Relaxed point defects in BaSr3O4 (Pm-3m)

Each is one defect in a periodic cell, named by the atoms that it adds and removes. Nearby atoms may have rearranged, and its site needn't be the most stable one. Unless it was free, the lattice is the bulk crystal's, which may come from another functional.

One O vacancy (Ba8O31Sr24, charge +1, atomic moments summing to 0.2 μB), loosely relaxed in r2SCAN:
63
Lattice="10.5434 0 0 0 10.5434 0 0 0 10.5434" pbc="T T T"
O 7.907 0.004 -0.001
Sr 7.908 2.651 -0.001
O 2.637 5.277 -0.001
O 0.032 0.005 2.62
O 5.243 0.004 2.62
Sr 0.006 2.64 2.637
O 2.636 2.626 2.627
Sr 5.265 2.64 2.637
O 7.908 2.628 2.628
O 0.014 5.276 2.631
O 5.263 5.276 2.631
Sr 7.91 5.269 2.648
Sr 0.007 7.906 2.638
O 2.636 7.913 2.627
Sr 5.264 7.908 2.636
O 7.908 7.912 2.627
Sr 7.911 10.541 2.648
Sr 2.638 5.267 2.669
Sr 2.638 10.54 2.793
O 2.636 0.002 5.271
O 7.907 0.003 5.271
O 0.017 2.631 5.27
O 5.264 2.63 5.269
Sr 2.639 2.672 5.271
Sr 7.911 2.651 5.271
O 2.637 5.274 5.271
Ba 5.288 5.269 5.27
O 7.908 5.274 5.27
Ba 10.528 5.27 5.27
O 0.016 7.909 5.27
Sr 2.639 7.875 5.27
O 5.264 7.909 5.269
Sr 7.911 7.895 5.27
Ba 5.305 10.541 5.269
Ba 10.509 10.541 5.27
Sr 2.639 10.539 7.749
O 0.034 0.004 7.92
O 5.245 0.004 7.919
Sr 0.007 2.639 7.906
O 2.637 2.625 7.913
Sr 5.264 2.641 7.904
O 7.908 2.628 7.913
O 0.014 5.275 7.909
Sr 2.638 5.267 7.872
O 5.264 5.276 7.909
Sr 7.91 5.269 7.892
Sr 0.007 7.907 7.905
O 2.637 7.912 7.913
Sr 5.265 7.907 7.904
O 7.909 7.913 7.912
Sr 7.909 10.542 7.895
O 0.039 2.619 10.542
O 5.246 2.618 10.541
Sr 2.636 2.798 10.542
Ba 5.305 5.268 10.542
O 7.908 5.275 10.541
Ba 10.511 5.268 10.542
Sr 2.638 7.756 10.542
O 0.038 7.919 10.542
O 5.246 7.918 10.541
Sr 7.908 7.898 10.542
Ba 5.29 10.539 10.541
Ba 10.522 10.541 10.542

One Ba vacancy (Ba7O32Sr24, charge -2), relaxed in r2SCAN:
63
Lattice="10.5434 0 0 0 10.5434 0 0 0 10.5434" pbc="T T T"
O 2.694 0.002 -0.001
Sr 2.529 2.533 -0.001
Ba 0.004 5.273 0.001
O 7.912 5.275 -0.001
O 5.269 7.91 -0.001
Sr 2.53 0.003 2.529
Sr 8.016 0 2.528
Sr 0.005 2.532 2.531
Sr 0.004 8.013 2.532
O 5.27 0.002 2.633
O 2.635 2.631 2.625
Sr 5.278 2.61 2.612
O 7.92 2.63 2.624
O 0 5.275 2.635
Sr 2.61 5.273 2.612
O 5.272 5.273 2.635
Sr 7.932 5.273 2.611
O 2.632 7.917 2.623
Sr 5.275 7.934 2.611
O 7.918 7.916 2.624
O 0.001 0.002 2.684
Ba 0.005 0.002 5.27
O 2.64 0 5.272
Ba 5.276 0.002 5.267
O 7.912 0 5.27
O 0.001 2.637 5.262
Sr 2.609 2.611 5.269
O 5.273 2.64 5.271
Sr 7.932 2.61 5.267
Ba 0.004 5.273 5.272
O 2.641 5.271 5.271
Ba 5.275 5.274 5.269
O 7.909 5.273 5.271
O 0 7.91 5.259
Sr 2.609 7.933 5.267
O 5.271 7.908 5.271
Sr 7.932 7.933 5.267
O 0 0.002 7.855
O 5.271 0.001 7.903
O 2.632 2.629 7.911
Sr 5.276 2.611 7.935
O 7.921 2.63 7.91
O 0 5.275 7.908
Sr 2.609 5.273 7.934
O 5.272 5.272 7.903
Sr 7.932 5.274 7.934
O 2.632 7.915 7.911
Sr 5.277 7.933 7.935
O 7.921 7.918 7.911
Sr 2.532 0.001 8.013
Sr 8.013 0.002 8.013
Sr 0.002 2.529 8.016
Sr 0.005 8.015 8.016
Ba 5.276 0.003 10.54
O 7.858 0.001 10.541
Sr 8.013 2.53 10.54
O 5.277 2.639 10.542
O 0.001 2.695 10.54
O 2.639 5.267 10.542
Ba 5.276 5.275 10.54
O 0.001 7.852 10.539
Sr 2.53 8.018 10.54
Sr 8.015 8.014 10.542

One Ba vacancy (Ba7O32Sr24, charge -1, atomic moments summing to 0.9 μB), relaxed in r2SCAN:
63
Lattice="10.5434 0 0 0 10.5434 0 0 0 10.5434" pbc="T T T"
O 7.832 0.008 0.007
O 5.275 2.633 0
O 10.542 2.716 0.007
O 2.634 5.268 -0.001
O 7.911 5.279 0.001
Sr 2.571 -0.001 2.564
O 5.271 0.004 2.63
Sr 7.978 0.001 2.567
O 2.623 2.623 2.619
Sr 5.27 2.624 2.622
O 7.916 2.626 2.622
Sr 10.54 2.573 2.57
O 0.003 5.279 2.63
Sr 2.624 5.27 2.621
O 5.274 5.276 2.633
Sr 7.926 5.272 2.622
O 2.623 7.919 2.618
Sr 5.271 7.927 2.62
O 7.919 7.92 2.618
Sr 0 7.979 2.567
O 10.541 0.01 2.713
Ba 0.001 0 5.268
O 2.633 0.002 5.268
Ba 5.273 0 5.268
O 7.913 0.004 5.276
O 0.004 2.632 5.272
Sr 2.624 2.623 5.267
O 5.276 2.637 5.272
Sr 7.927 2.624 5.268
Ba 0.001 5.272 5.269
O 2.638 5.273 5.27
Ba 5.272 5.272 5.268
O 7.907 5.276 5.273
O 0.005 7.912 5.262
Sr 2.625 7.926 5.265
O 5.276 7.907 5.27
Sr 7.927 7.927 5.266
O 0.011 10.541 7.824
O 5.279 0.003 7.907
O 2.622 2.621 7.914
Sr 5.271 2.624 7.925
O 7.92 2.621 7.915
O 0.005 5.272 7.907
Sr 2.625 5.269 7.925
O 5.277 5.274 7.903
Sr 7.928 5.27 7.926
O 2.626 7.915 7.911
Sr 5.272 7.926 7.924
O 7.92 7.919 7.913
Sr 10.542 2.57 7.981
Sr 0.002 7.977 7.978
Sr 2.574 10.54 7.978
Sr 7.98 10.541 7.981
Ba 5.273 0 10.54
Sr 2.569 2.567 10.539
Sr 7.98 2.569 10.541
Ba 0.001 5.272 10.54
Ba 5.272 5.272 10.54
O 0.009 7.829 10.535
O 5.278 7.911 10.542
Sr 2.571 7.982 10.537
Sr 7.983 7.983 10.538
O 2.715 10.54 10.538

One Sr vacancy (Ba8O32Sr23, charge -2), relaxed in r2SCAN:
63
Lattice="10.5434 0 0 0 10.5434 0 0 0 10.5434" pbc="T T T"
Ba 5.268 0.018 0.01
Ba 5.27 5.265 0.011
Sr 2.604 7.91 0.01
Sr 7.932 7.909 0.009
Ba 10.54 0.087 0.083
Sr 2.57 2.639 0.054
Sr 7.963 2.637 0.054
Ba -0.001 5.19 0.081
Sr 2.575 0.063 2.636
Sr 7.969 0.062 2.635
O 2.832 2.639 2.629
Sr 5.273 2.638 2.635
O 7.714 2.64 2.632
Sr 2.572 5.216 2.633
Sr 7.965 5.217 2.635
O 5.279 5.313 2.633
O 0.005 5.516 2.635
O 2.669 7.909 2.634
Sr 5.272 7.91 2.632
O 7.876 7.913 2.633
Sr 10.542 7.911 2.632
O 0.004 10.304 2.634
O 5.276 10.507 2.633
Ba 10.538 0.087 5.187
Sr 2.573 2.64 5.211
Sr 7.967 2.638 5.211
Ba 10.541 5.193 5.188
Ba 5.269 0.019 5.257
O 5.274 2.641 5.308
O 2.632 5.272 5.266
Ba 5.27 5.265 5.256
O 7.909 5.271 5.268
O 0.002 7.911 5.318
Sr 2.607 7.911 5.261
O 5.274 7.913 5.285
Sr 7.935 7.91 5.259
O 2.629 10.542 5.267
O 7.906 10.542 5.267
O 0.002 2.639 5.512
Sr 2.605 0.016 7.908
Sr 7.935 0.015 7.907
Sr 0.001 2.638 7.905
O 2.672 2.639 7.9
Sr 5.274 2.639 7.905
O 7.878 2.639 7.904
Sr 2.6 5.264 7.905
O 5.269 5.291 7.905
Sr 7.931 5.264 7.906
O 10.54 5.32 7.906
Sr 0.001 7.91 7.904
O 2.653 7.911 7.906
Sr 5.273 7.911 7.904
O 7.893 7.911 7.905
O 0 10.499 7.905
O 5.272 10.53 7.905
O 0.004 2.638 10.297
O 2.63 0.002 10.538
O 7.908 0.001 10.537
O 5.277 2.641 10.5
O 2.632 5.275 10.537
O 7.909 5.275 10.538
O 0 7.91 10.49
O 5.272 7.913 10.521

One interstitial O atom (Ba8O33Sr24, charge -2), relaxed in r2SCAN:
65
Lattice="10.5434 0 0 0 10.5434 0 0 0 10.5434" pbc="T T T"
O 5.26 2.623 -0.001
O 2.623 5.253 0.001
Ba 0.105 0.1 0.102
O 1.565 1.561 1.561
Sr 5.322 2.64 2.641
O 7.904 2.635 2.636
O 0.003 5.255 2.62
Sr 2.646 5.332 2.642
Sr 7.905 5.284 2.613
O 5.408 5.403 2.593
O 2.633 7.912 2.636
Sr 5.283 7.898 2.614
O 7.86 7.861 2.633
Sr 10.507 7.869 2.608
O 5.261 10.541 2.622
Sr 7.876 10.508 2.607
Sr 10.498 2.662 2.663
O 10.236 10.232 2.714
Sr 2.67 10.501 2.664
O 3.124 3.13 3.129
Ba 5.2 5.201 5.197
Ba 10.525 10.523 5.233
O 0.003 2.62 5.256
Sr 2.643 2.638 5.328
Sr 7.903 2.614 5.286
O 7.88 5.283 5.282
Ba 10.534 5.259 5.259
Sr 2.616 7.897 5.285
O 5.285 7.88 5.284
Sr 7.896 7.893 5.266
O 10.529 7.881 5.297
O 2.621 10.542 5.254
Ba 5.261 10.533 5.261
O 7.883 10.528 5.297
O 5.409 2.595 5.406
O 2.595 5.406 5.408
O 2.637 2.636 7.909
Sr 5.289 2.614 7.899
O 7.864 2.631 7.863
Sr 10.511 2.609 7.872
Sr 2.615 5.286 7.9
O 5.281 5.279 7.878
Sr 7.896 5.263 7.893
O 10.527 5.298 7.882
O 2.634 7.861 7.861
Sr 5.268 7.894 7.894
O 7.898 7.894 7.896
Sr 10.535 7.928 7.926
Sr 2.606 10.509 7.87
O 5.297 10.527 7.883
Sr 7.925 10.53 7.926
O 10.517 10.519 7.89
O 10.234 2.713 10.232
O 2.715 10.227 10.228
Sr 7.873 2.609 10.509
Sr 2.669 2.664 10.5
Ba 10.528 5.23 10.525
Ba 5.262 5.263 10.532
O 7.884 5.298 10.527
Sr 2.61 7.867 10.508
O 5.299 7.884 10.528
Sr 7.928 7.929 10.532
O 10.516 7.889 10.515
Ba 5.232 10.527 10.527
O 7.891 10.516 10.514

One interstitial O atom (Ba8O33Sr24, charge -1, atomic moments summing to 0.9 μB), loosely relaxed in r2SCAN:
65
Lattice="10.5434 0 0 0 10.5434 0 0 0 10.5434" pbc="T T T"
Ba 0.119 0.115 0.122
O 1.685 1.689 1.682
Sr 5.319 2.627 2.627
O 7.873 2.631 2.634
O 10.532 5.242 2.633
Sr 2.633 5.319 2.628
O 5.327 5.322 2.614
Sr 7.889 5.287 2.618
O 2.632 7.876 2.633
Sr 5.286 7.883 2.618
O 7.859 7.859 2.639
Sr 10.506 7.878 2.614
O 5.244 10.527 2.634
Sr 7.881 10.504 2.612
Sr 10.423 2.697 2.698
O 10.285 10.281 2.699
Sr 2.699 10.428 2.695
O 2.943 2.94 2.943
O 10.532 2.631 5.24
Ba 5.239 5.239 5.24
O 2.634 10.53 5.239
Sr 2.63 2.626 5.321
O 5.328 2.614 5.324
Sr 7.886 2.619 5.29
O 2.614 5.325 5.326
O 7.886 5.278 5.279
Ba 10.524 5.274 5.277
Sr 2.621 7.883 5.288
O 5.28 7.885 5.278
Sr 7.907 7.905 5.276
O 10.539 7.892 5.286
Ba 5.277 10.524 5.278
O 7.895 10.538 5.286
Ba 10.533 10.53 5.257
O 2.633 2.63 7.876
Sr 5.288 2.62 7.882
O 7.859 2.635 7.86
Sr 10.506 2.618 7.876
Sr 2.622 5.285 7.883
O 5.279 5.277 7.886
Sr 7.909 5.269 7.905
O 10.539 5.292 7.895
O 2.639 7.856 7.859
Sr 5.274 7.907 7.905
O 7.899 7.893 7.898
Sr 10.536 7.939 7.934
Sr 2.615 10.503 7.876
O 5.29 10.538 7.896
Sr 7.935 10.531 7.933
O 10.52 10.523 7.926
O 10.281 2.694 10.276
O 2.698 10.279 10.277
Sr 2.704 2.701 10.426
O 5.246 2.633 10.528
Sr 7.881 2.618 10.507
O 2.634 5.243 10.53
Ba 10.535 5.249 10.534
Ba 5.278 5.277 10.524
O 7.896 5.29 10.538
Sr 2.618 7.879 10.507
O 5.289 7.894 10.538
Sr 7.938 7.938 10.537
O 10.518 7.92 10.515
Ba 5.254 10.533 10.535
O 7.925 10.519 10.514

One interstitial Ba atom (Ba9O32Sr24, charge +2), loosely relaxed in r2SCAN:
65
Lattice="10.5434 0 0 0 10.5434 0 0 0 10.5434" pbc="T T T"
Ba 5.211 0.01 0.009
O 7.794 0.022 0.023
Ba 0.012 5.212 0.009
Ba 5.339 5.336 0.009
O 0.021 7.794 0.022
Ba 1.413 1.4 1.408
O 5.289 5.288 2.638
Sr 7.832 5.357 2.649
Sr 5.361 7.829 2.649
O 7.898 7.896 2.629
Sr 10.528 7.876 2.619
O 10.436 10.435 2.557
Sr 7.879 10.526 2.621
Sr 5.292 2.664 2.667
O 7.815 2.675 2.672
Sr 2.664 5.291 2.664
O 10.472 5.312 2.667
O 2.675 7.813 2.674
O 5.316 10.472 2.666
O 2.809 2.809 2.809
Sr 10.106 2.994 2.995
Sr 3.004 10.1 3.006
Ba 0.011 0.011 5.209
Ba 5.339 0.008 5.337
O 5.288 2.638 5.287
Sr 2.668 2.665 5.29
O 10.468 2.668 5.313
Ba 0.011 5.338 5.337
O 2.64 5.287 5.287
Ba 5.285 5.282 5.283
O 7.925 5.258 5.259
O 5.256 7.924 5.255
Sr 7.924 7.92 5.27
O 10.537 7.925 5.293
O 2.667 10.468 5.317
O 7.925 10.537 5.295
Sr 7.833 2.647 5.356
Sr 2.648 7.828 5.36
O 0.019 0.018 7.792
Sr 5.359 2.647 7.833
O 2.675 2.677 7.811
Sr 2.646 5.359 7.83
Sr 10.535 7.842 7.843
Sr 7.848 10.535 7.846
O 7.898 2.632 7.896
Sr 10.527 2.617 7.877
O 5.259 5.259 7.924
Sr 7.92 5.274 7.922
O 10.539 5.29 7.924
O 2.631 7.897 7.896
Sr 5.274 7.92 7.925
O 7.926 7.926 7.924
Sr 2.622 10.526 7.878
O 5.294 10.539 7.923
Sr 2.997 2.999 10.101
Ba 10.218 10.219 10.217
O 10.444 2.557 10.439
O 2.559 10.432 10.431
Sr 7.878 2.618 10.524
O 5.314 2.666 10.468
O 2.669 5.314 10.467
O 7.926 5.292 10.538
Sr 7.844 7.843 10.533
Sr 2.619 7.876 10.526
O 5.295 7.924 10.538

One interstitial Ba atom (Ba9O32Sr24, charge +1, atomic moments summing to 0.4 μB), loosely relaxed in r2SCAN:
65
Lattice="10.5434 0 0 0 10.5434 0 0 0 10.5434" pbc="T T T"
Ba 5.209 0.012 0.021
Ba 0.008 5.215 0.014
Ba 5.328 5.33 0.005
Ba 1.429 1.355 1.495
O 10.328 10.329 2.491
O 5.32 5.316 2.634
Sr 7.845 5.352 2.645
Sr 5.355 7.838 2.643
O 7.878 7.88 2.632
Sr 10.513 7.877 2.607
Sr 7.881 10.52 2.611
Sr 5.311 2.674 2.651
O 7.822 2.675 2.682
O 2.904 2.912 2.698
Sr 2.665 5.309 2.657
O 10.474 5.31 2.672
O 2.663 7.812 2.672
O 5.323 10.478 2.678
Sr 10.13 2.979 2.978
Sr 3.017 10.091 3.063
Ba 0.049 0.048 5.151
Sr 2.64 2.648 5.22
O 5.264 2.631 5.278
Ba 0.001 5.341 5.335
O 2.627 5.266 5.278
Ba 5.273 5.277 5.275
O 7.911 5.269 5.257
O -0.001 7.936 5.288
O 5.259 7.921 5.255
Sr 7.936 7.93 5.269
O 7.94 10.539 5.277
Ba 5.357 0.01 5.351
Sr 7.841 2.648 5.362
O 10.396 2.707 5.374
Sr 2.644 7.826 5.378
O 2.713 10.389 5.404
O 0.008 0.019 7.775
O 2.664 2.672 7.824
Sr 5.333 2.65 7.836
Sr 2.644 5.327 7.836
Sr 10.532 7.867 7.836
Sr 7.87 10.541 7.836
O 5.302 0 7.934
O 7.888 2.634 7.912
Sr 10.527 2.622 7.881
O 5.274 5.272 7.915
Sr 7.92 5.277 7.918
O 10.539 5.291 7.928
O 2.625 7.873 7.905
Sr 5.27 7.926 7.926
O 7.918 7.924 7.917
Sr 2.624 10.522 7.894
Sr 2.956 2.973 10.161
Ba 10.26 10.269 10.235
O 2.665 5.322 10.441
O 2.585 10.4 10.435
O 7.8 0.009 10.521
Sr 7.886 2.617 10.53
O 10.426 2.58 10.519
O 5.312 2.667 10.452
O 7.92 5.293 10.521
O 0.005 7.807 10.538
Sr 2.617 7.89 10.523
O 5.3 7.921 10.535
Sr 7.858 7.854 10.535

One interstitial Sr atom (Ba8O32Sr25, charge +2), relaxed in r2SCAN:
65
Lattice="10.5434 0 0 0 10.5434 0 0 0 10.5434" pbc="T T T"
Ba 5.216 0.01 0.011
O 7.809 0.031 0.03
Ba 0.011 5.214 0.009
Ba 5.332 5.33 0.004
O 0.028 7.807 0.029
Sr 1.379 1.364 1.371
O 10.513 10.52 2.543
O 5.269 5.269 2.636
Sr 7.841 5.338 2.647
Sr 5.346 7.841 2.649
O 7.909 7.902 2.633
Sr 10.537 7.886 2.623
Sr 7.883 10.529 2.627
O 2.71 2.704 2.704
Sr 5.275 2.656 2.658
O 7.836 2.672 2.67
Sr 2.653 5.271 2.656
O 10.479 5.304 2.669
O 2.676 7.832 2.674
O 5.305 10.478 2.67
Sr 10.176 2.941 2.943
Sr 2.947 10.171 2.948
Ba 0.015 0.01 5.213
Ba 5.336 0.001 5.333
O 5.268 2.635 5.268
Sr 7.842 2.648 5.339
Sr 2.656 2.655 5.271
O 10.475 2.67 5.306
Ba 0.005 5.33 5.331
O 2.639 5.267 5.268
Ba 5.286 5.281 5.283
O 7.92 5.263 5.261
Sr 2.646 7.84 5.343
O 5.26 7.917 5.261
Sr 7.914 7.916 5.276
O 10.537 7.926 5.285
O 2.674 10.475 5.306
O 7.93 10.539 5.288
O 0.024 0.026 7.806
Sr 5.342 2.648 7.844
O 2.674 2.673 7.83
Sr 2.645 5.341 7.842
Sr 0.002 7.848 7.846
Sr 7.848 10.54 7.85
O 7.907 2.632 7.903
Sr 10.533 2.625 7.886
O 5.262 5.264 7.918
Sr 7.912 5.275 7.914
O 10.54 5.285 7.926
O 2.636 7.904 7.905
Sr 5.281 7.915 7.916
O 7.934 7.929 7.931
Sr 2.624 10.53 7.883
O 5.285 10.54 7.926
Sr 2.942 2.945 10.17
Ba 10.247 10.247 10.244
O 10.526 2.543 10.519
Sr 7.885 2.626 10.527
O 5.306 2.669 10.474
O 2.671 5.305 10.475
O 7.927 5.286 10.538
Sr 7.846 7.849 10.541
Sr 2.621 7.885 10.533
O 5.286 7.925 10.539
O 2.546 10.512 10.51

O in place of one Ba atom (Ba7O33Sr24, charge -2), loosely relaxed in r2SCAN:
64
Lattice="10.5434 0 0 0 10.5434 0 0 0 10.5434" pbc="T T T"
Ba 5.268 0 0.014
Sr 2.53 2.533 0.013
Sr 8.007 2.532 0.015
O 5.271 2.642 0.023
O 10.541 2.699 0.019
O 2.631 5.222 0.019
O 7.9 5.226 0.018
Ba 5.265 5.288 0.018
Ba 10.537 5.261 0
O 5.278 7.91 0.023
Sr 2.469 8.056 0.014
Sr 8.061 8.054 0.015
O 2.724 0.006 0.062
O 7.813 0.009 0.059
O 10.541 7.787 0.105
Sr 2.557 0.001 2.529
Sr 7.981 -0.001 2.525
Sr 10.54 2.539 2.481
Sr 10.541 7.991 2.541
Sr 5.268 2.611 2.624
O 10.541 5.211 2.643
Sr 2.609 5.262 2.613
Sr 7.926 5.261 2.61
Sr 5.271 7.932 2.611
O 10.542 10.525 2.614
O 2.622 2.616 2.663
O 7.915 2.616 2.667
O 5.269 5.252 2.655
O 2.626 7.904 2.657
O 7.915 7.902 2.662
O 5.272 10.533 2.668
Ba 10.538 0.031 5.101
Ba 5.266 0 5.306
Sr 2.611 2.609 5.302
O 5.27 2.637 5.312
Sr 7.926 2.609 5.305
O 2.632 5.253 5.309
Ba 5.266 5.274 5.281
O 7.901 5.254 5.306
Ba 10.538 5.273 5.259
Sr 2.613 7.942 5.293
O 5.268 7.904 5.304
Sr 7.919 7.943 5.296
O 10.54 7.923 5.319
O 2.621 10.526 5.311
O 7.913 10.527 5.309
O 10.541 2.639 5.362
O 10.539 0.027 7.534
O 2.617 2.601 7.945
O 7.923 2.605 7.947
O 10.542 5.234 7.909
Sr 2.628 5.263 7.948
O 5.269 5.253 7.921
Sr 7.906 5.262 7.945
O 2.622 7.901 7.938
O 7.921 7.897 7.939
O 5.283 10.525 7.936
Sr 5.27 2.599 7.959
Sr 10.54 2.598 8.001
Sr 5.273 7.933 7.96
Sr 10.541 7.947 7.965
Sr 2.491 10.525 8.057
Sr 8.036 10.524 8.052
O 0.004 10.195 8.983

O in place of one Ba atom (Ba7O33Sr24, charge -4), loosely relaxed in r2SCAN:
64
Lattice="10.5434 0 0 0 10.5434 0 0 0 10.5434" pbc="T T T"
Sr 2.561 2.553 0.01
Sr 7.973 2.568 0.022
O 10.538 2.645 0.017
O 5.251 2.657 0.015
Ba 0 5.216 0.001
O 7.915 5.17 0.006
Ba 5.299 5.353 0.017
O 4.971 7.924 0.024
Sr 2.368 8.125 0.014
O 2.702 0.062 0.068
O 7.827 0.097 0.096
O 0.199 7.524 0.652
Sr 10.525 2.513 2.518
Sr 2.559 0.011 2.558
Sr 7.975 0.022 2.571
O 10.54 0.014 2.634
O 2.646 2.644 2.64
Sr 5.254 2.603 2.606
O 7.858 2.653 2.65
Sr 2.587 5.294 2.569
O 5.264 5.275 2.642
Sr 7.955 5.308 2.588
Sr 5.262 7.957 2.559
O 5.259 0.012 2.655
O 10.525 5.09 2.666
O 2.685 7.919 2.748
O 7.904 7.934 2.707
Sr 0.011 8.032 2.811
O 10.523 2.662 5.086
O 2.653 10.538 5.142
O 7.911 0.008 5.173
Ba 10.542 5.217 5.223
Ba 10.541 10.537 5.206
Sr 2.584 2.572 5.291
O 5.262 2.638 5.277
Sr 7.956 2.589 5.304
O 2.633 5.279 5.274
Ba 5.269 5.261 5.265
O 7.898 5.26 5.257
O 5.24 7.911 5.253
Sr 7.846 7.942 5.313
O 10.503 7.885 5.286
Sr 2.714 7.952 5.265
Ba 5.294 0.013 5.35
O 0.2 0.66 7.518
Sr 0.141 7.69 7.688
O 7.715 7.806 7.809
O 4.975 0.026 7.921
O 2.687 2.745 7.917
O 7.907 2.705 7.932
Sr 2.712 5.263 7.949
O 5.238 5.256 7.913
Sr 7.845 5.31 7.94
O 10.502 5.29 7.891
O 2.638 7.871 7.871
Sr 5.266 2.56 7.961
Sr 0.014 2.816 8.038
Sr 5.234 7.991 7.988
Sr 2.365 0.01 8.134
Sr 8.514 10.519 8.202
O 10.077 9.17 9.162
O 2.653 5.139 10.534
Sr 8.518 8.208 10.516
Ba 5.296 10.511 10.508

O in place of one Ba atom (Ba7O33Sr24, charge -1, atomic moments summing to 0.9 μB), loosely relaxed in r2SCAN:
64
Lattice="10.5434 0 0 0 10.5434 0 0 0 10.5434" pbc="T T T"
O 7.789 0.008 0.027
Sr 2.562 2.561 0.01
O 5.254 2.634 0.018
Sr 7.965 2.568 0.013
O 10.519 2.73 0.007
O 2.625 5.243 0.015
Ba 5.262 5.276 0.017
O 7.901 5.26 0.014
Ba 10.536 5.26 0.029
O 10.542 7.77 0.038
O 5.272 7.908 0.014
Sr 2.546 7.983 0.006
Sr 7.99 7.983 0.009
O 2.743 10.527 0.034
Ba 5.266 10.541 0.033
Sr 7.981 -0.001 2.549
Sr 10.533 2.545 2.531
O 2.613 2.611 2.646
Sr 5.263 2.613 2.636
Sr 2.619 5.26 2.633
Sr 7.921 5.267 2.632
O 2.618 7.904 2.642
Sr 5.266 7.922 2.631
O 7.916 7.913 2.644
Sr 10.538 7.985 2.561
O 0.001 10.529 2.64
Sr 2.559 10.534 2.56
O 7.913 2.618 2.651
O -0.001 5.241 2.651
O 5.272 5.255 2.653
O 5.274 10.532 2.664
Ba 10.531 0.019 5.144
Sr 2.614 2.611 5.297
O 5.266 2.634 5.301
Sr 7.919 2.612 5.298
O 10.539 2.635 5.342
O 2.631 5.254 5.299
Ba 5.266 5.271 5.28
O 7.901 5.257 5.3
Ba 10.537 5.276 5.27
O -0.001 7.922 5.305
Sr 2.617 7.929 5.29
O 5.271 7.903 5.292
Sr 7.921 7.929 5.294
O 2.617 10.527 5.308
Ba 5.265 10.541 5.297
O 7.91 10.529 5.317
O 0.004 0.017 7.616
O 2.614 2.602 7.946
Sr 5.267 2.608 7.94
O 7.921 2.612 7.946
O 0 5.241 7.929
Sr 2.631 5.263 7.934
O 5.272 5.251 7.92
Sr 7.906 5.27 7.934
O 2.629 7.896 7.932
Sr 5.271 7.92 7.939
O 7.922 7.912 7.939
O 5.277 10.524 7.942
Sr 10.54 2.623 7.979
Sr 0.005 7.934 7.967
Sr 2.555 10.52 8.012
Sr 7.985 10.533 8.02
O 0.081 10.23 9.053

O in place of one Ba atom (Ba7O33Sr24, charge -3, atomic moments summing to 0.9 μB), loosely relaxed in r2SCAN:
64
Lattice="10.5434 0 0 0 10.5434 0 0 0 10.5434" pbc="T T T"
Sr 2.547 2.556 0.012
Sr 7.99 2.563 0.016
O 5.241 2.663 0.014
O 10.526 2.656 0
Ba 5.297 5.336 0.008
O 5.041 7.932 0.007
Sr 2.389 8.125 0
O 2.717 0.065 0.065
O 7.807 0.079 0.076
O 0.059 7.623 0.401
Sr 10.541 2.505 2.507
Sr 2.548 0.011 2.554
Sr 7.988 0.018 2.564
O 2.642 2.646 2.645
Sr 5.274 2.612 2.613
O 10.531 5.187 2.644
Sr 2.614 5.276 2.59
O 5.265 5.281 2.638
Sr 7.939 5.299 2.586
Sr 5.26 7.963 2.574
O 5.249 0.013 2.664
O 7.892 2.654 2.651
O 2.641 7.909 2.688
O 7.898 7.929 2.651
Sr 0.016 7.979 2.7
O 10.527 10.542 2.655
O 10.529 2.644 5.187
Ba 0.015 5.22 5.219
Ba 0.022 10.539 5.203
O 2.654 10.539 5.178
O 7.924 10.534 5.205
Ba 5.295 0.008 5.337
Sr 2.614 2.589 5.276
O 5.262 2.638 5.281
Sr 7.939 2.584 5.297
O 2.65 5.278 5.277
Ba 5.289 5.262 5.263
O 7.917 5.279 5.279
Sr 2.693 7.946 5.261
O 5.259 7.906 5.271
Sr 7.874 7.943 5.288
O 10.517 7.883 5.282
O 0.057 0.404 7.623
Sr 0.051 7.755 7.755
O 5.045 0.007 7.933
O 2.641 2.686 7.908
O 7.897 2.652 7.926
Sr 2.693 5.26 7.948
O 5.259 5.273 7.906
Sr 7.875 5.289 7.945
O 10.519 5.281 7.882
O 2.604 7.87 7.87
O 7.858 7.891 7.89
Sr 5.261 2.574 7.965
Sr 0.017 2.702 7.981
Sr 5.241 7.987 7.988
Sr 2.385 10.541 8.128
Sr 8.335 10.523 8.181
O 10.347 9.393 9.385
Ba 0.022 5.203 10.539
O 2.655 5.182 10.539
O 7.924 5.203 10.535
Sr 8.34 8.187 10.521
Ba 5.278 10.536 10.537

O in place of one Sr atom (Ba8O33Sr23, charge -2), loosely relaxed in r2SCAN:
64
Lattice="10.5434 0 0 0 10.5434 0 0 0 10.5434" pbc="T T T"
O 2.623 0.024 0.012
O 7.91 0.012 0.007
Ba 10.54 0.087 0.05
Sr 2.567 2.653 0.05
Ba 5.281 5.266 -0.001
Sr 2.605 7.917 0.007
Sr 7.93 7.916 0.009
Sr 7.995 2.648 0.088
Ba 0.006 5.186 0.07
O 5.214 0.007 2.625
Sr 2.577 0.119 2.632
Sr 7.959 0.083 2.633
O 10.331 0.99 2.631
O 2.848 2.682 2.63
Sr 5.257 2.66 2.632
O 7.649 2.714 2.623
Sr 2.59 5.205 2.632
Sr 7.942 5.222 2.632
O 5.23 5.361 2.624
O 10.516 5.463 2.63
Sr 0.019 7.784 2.631
O 2.65 7.914 2.628
Sr 5.258 7.93 2.63
O 7.87 7.917 2.63
O 0.003 10.059 2.629
Ba 10.539 0.092 5.211
Sr 2.562 2.65 5.206
Sr 7.99 2.647 5.165
Ba 0.002 5.185 5.188
Ba 5.278 5.266 5.247
Sr 2.604 7.916 5.249
O 2.623 0.022 5.252
Ba 5.268 0.029 5.254
O 7.907 0.01 5.258
O 5.277 2.646 5.313
O 2.635 5.292 5.274
O 7.913 5.292 5.271
O 5.263 7.924 5.282
Sr 7.929 7.916 5.251
O 10.541 7.909 5.304
O 0.016 2.652 5.536
Sr 2.616 0.036 7.901
Sr 7.918 0.028 7.902
O 7.873 2.642 7.895
O 2.672 2.652 7.899
Sr 5.276 2.65 7.906
Sr 10.532 2.655 7.901
Sr 2.608 5.275 7.904
O 5.261 5.308 7.895
Sr 7.929 5.262 7.904
O 10.533 5.345 7.901
Sr 0.004 7.913 7.902
O 2.651 7.937 7.9
Sr 5.278 7.912 7.901
O 7.898 7.926 7.903
O 5.256 10.539 7.896
O 10.529 10.524 7.903
O 0.01 2.649 10.27
Ba 5.271 0.03 10.537
O 5.261 2.646 10.499
O 2.638 5.294 10.536
O 7.916 5.293 10.537
O 5.26 7.925 10.522
O 10.539 7.907 10.497
